Relaxed crystal structures

Ni6IrSb (Fm-3m), relaxed in r2SCAN:
{"group": "Fm-3m", "cell": {"a": 7.289}, "sites": [["Ir", "4a", 0, 0, 0], ["Ni", "24d", 0, 0.25, 0.25], ["Sb", "4b", 0.5, 0.5, 0.5]]}

Ni6IrZn3Ga2 (Pmmm), relaxed in r2SCAN:
{"group": "Pmmm", "cell": {"a": 11.157, "b": 3.735, "c": 3.411}, "sites": [["Ni", "1a", 0, 0, 0], ["Ni", "2i", 0.3215, 0, 0], ["Ni", "2k", 0.1603, 0.5, 0], ["Ir", "1f", 0.5, 0.5, 0], ["Ni", "1g", 0, 0.5, 0.5], ["Zn", "2l", 0.3253, 0.5, 0.5], ["Ga", "2j", 0.1541, 0, 0.5], ["Zn", "1d", 0.5, 0, 0.5]]}

Ni6IrZn3Ga2C (Pmmm), relaxed in r2SCAN:
{"group": "Pmmm", "cell": {"a": 11.092, "b": 3.757, "c": 3.627}, "sites": [["Ni", "1a", 0, 0, 0], ["Ni", "2i", 0.3258, 0, 0], ["Ni", "2k", 0.1686, 0.5, 0], ["Ir", "1f", 0.5, 0.5, 0], ["Ni", "1g", 0, 0.5, 0.5], ["Zn", "2l", 0.3323, 0.5, 0.5], ["Ga", "2j", 0.1667, 0, 0.5], ["Zn", "1d", 0.5, 0, 0.5], ["C", "1e", 0, 0.5, 0]]}

Ni6IrZn3Ga2 (P-3m1), relaxed in r2SCAN:
{"group": "P-3m1", "cell": {"a": 5.094, "c": 12.851}, "sites": [["Ir", "2d", "1/3", "2/3", 0.0713], ["Zn", "6i", 0.8318, 0.1682, 0.1003], ["Ga", "2c", 0, 0, 0.2757], ["Ni", "6i", 0.4937, 0.5063, 0.2605], ["Ga", "2d", "2/3", "1/3", 0.4137], ["Ni", "6i", 0.1697, 0.8303, 0.4242]]}

Ni6IrZn3Ga2 (P1), relaxed in r2SCAN:
{"group": "P1", "cell": {"a": 5.018, "b": 5.426, "c": 6.279, "alpha": 89.76, "beta": 82.76, "gamma": 122.55}, "sites": [["Ni", "1a", 0, 0, 0], ["Zn", "1a", 0.0008, 0.5175, 0.0004], ["Ni", "1a", 0.4889, 0.502, 0.006], ["Ni", "1a", 0.5016, 0.0073, 0.0012], ["Ga", "1a", 0.311, 0.1608, 0.3248], ["Zn", "1a", 0.304, 0.6571, 0.3359], ["Ir", "1a", 0.8039, 0.1533, 0.3437], ["Ni", "1a", 0.8029, 0.6612, 0.3433], ["Ga", "1a", 0.6951, 0.8495, 0.6902], ["Zn", "1a", 0.6911, 0.361, 0.6824], ["Ni", "1a", 0.2074, 0.8657, 0.6666], ["Ni", "1a", 0.1947, 0.3518, 0.673]]}

Ni6IrZn3Al2 (P1), relaxed in r2SCAN:
{"group": "P1", "cell": {"a": 4.999, "b": 5.429, "c": 6.264, "alpha": 89.71, "beta": 82.5, "gamma": 122.57}, "sites": [["Ni", "1a", 0, 0, 0], ["Zn", "1a", -0.0004, 0.5188, -0.0001], ["Ni", "1a", 0.4874, 0.5025, 0.0065], ["Ni", "1a", 0.5009, 0.0069, 0.0019], ["Al", "1a", 0.3069, 0.1587, 0.3296], ["Zn", "1a", 0.3058, 0.6581, 0.3375], ["Ir", "1a", 0.8046, 0.155, 0.3424], ["Ni", "1a", 0.8026, 0.6603, 0.3431], ["Al", "1a", 0.7007, 0.8544, 0.6854], ["Zn", "1a", 0.6886, 0.36, 0.6818], ["Ni", "1a", 0.2076, 0.8646, 0.6677], ["Ni", "1a", 0.1954, 0.3533, 0.674]]}

Ni13OsZn6Ga4 (P1), relaxed in r2SCAN:
{"group": "P1", "cell": {"a": 4.99, "b": 10.816, "c": 6.261, "alpha": 89.98, "beta": 82.07, "gamma": 122.89}, "sites": [["Ni", "1a", 0, 0, 0], ["Ni", "1a", -0.0016, 0.5044, 0.0043], ["Zn", "1a", -0.0062, 0.2605, -0.0006], ["Zn", "1a", -0.0052, 0.7528, -0.0005], ["Ni", "1a", 0.4815, 0.255, 0.0141], ["Ni", "1a", 0.4926, 0.7503, 0.0046], ["Ni", "1a", 0.4954, 0.0008, 0.0036], ["Ni", "1a", 0.4981, 0.5045, 0.0086], ["Ga", "1a", 0.3264, 0.0852, 0.3281], ["Ga", "1a", 0.3262, 0.3411, 0.3434], ["Zn", "1a", 0.3191, 0.5833, 0.3321], ["Ga", "1a", 0.3135, 0.8254, 0.3336], ["Os", "1a", 0.8197, 0.0807, 0.34], ["Ni", "1a", 0.8171, 0.3382, 0.3412], ["Ni", "1a", 0.8211, 0.5829, 0.3379], ["Ni", "1a", 0.8215, 0.8318, 0.3404], ["Zn", "1a", 0.6912, 0.4285, 0.685], ["Ga", "1a", 0.701, 0.9253, 0.6894], ["Zn", "1a", 0.6762, 0.1808, 0.6854], ["Zn", "1a", 0.6875, 0.6731, 0.6733], ["Ni", "1a", 0.1914, 0.4302, 0.6719], ["Ni", "1a", 0.2094, 0.9296, 0.6616], ["Ni", "1a", 0.1853, 0.1776, 0.6742], ["Ni", "1a", 0.1962, 0.6764, 0.6698]]}

Ni6RhZn3Ga2 (P1), relaxed in r2SCAN:
{"group": "P1", "cell": {"a": 5.01, "b": 5.411, "c": 6.284, "alpha": 89.71, "beta": 82.3, "gamma": 122.66}, "sites": [["Ni", "1a", 0, 0, 0], ["Ga", "1a", 0.9935, 0.519, 0.0058], ["Ni", "1a", 0.4847, 0.5044, 0.0082], ["Ni", "1a", 0.5016, 0.0096, 0.0004], ["Zn", "1a", 0.3261, 0.172, 0.334], ["Zn", "1a", 0.3278, 0.6739, 0.3405], ["Rh", "1a", 0.8275, 0.172, 0.3399], ["Ni", "1a", 0.8245, 0.6767, 0.3415], ["Ga", "1a", 0.6973, 0.8553, 0.6851], ["Zn", "1a", 0.6727, 0.3541, 0.676], ["Ni", "1a", 0.194, 0.8544, 0.6716], ["Ni", "1a", 0.1826, 0.3577, 0.6816]]}
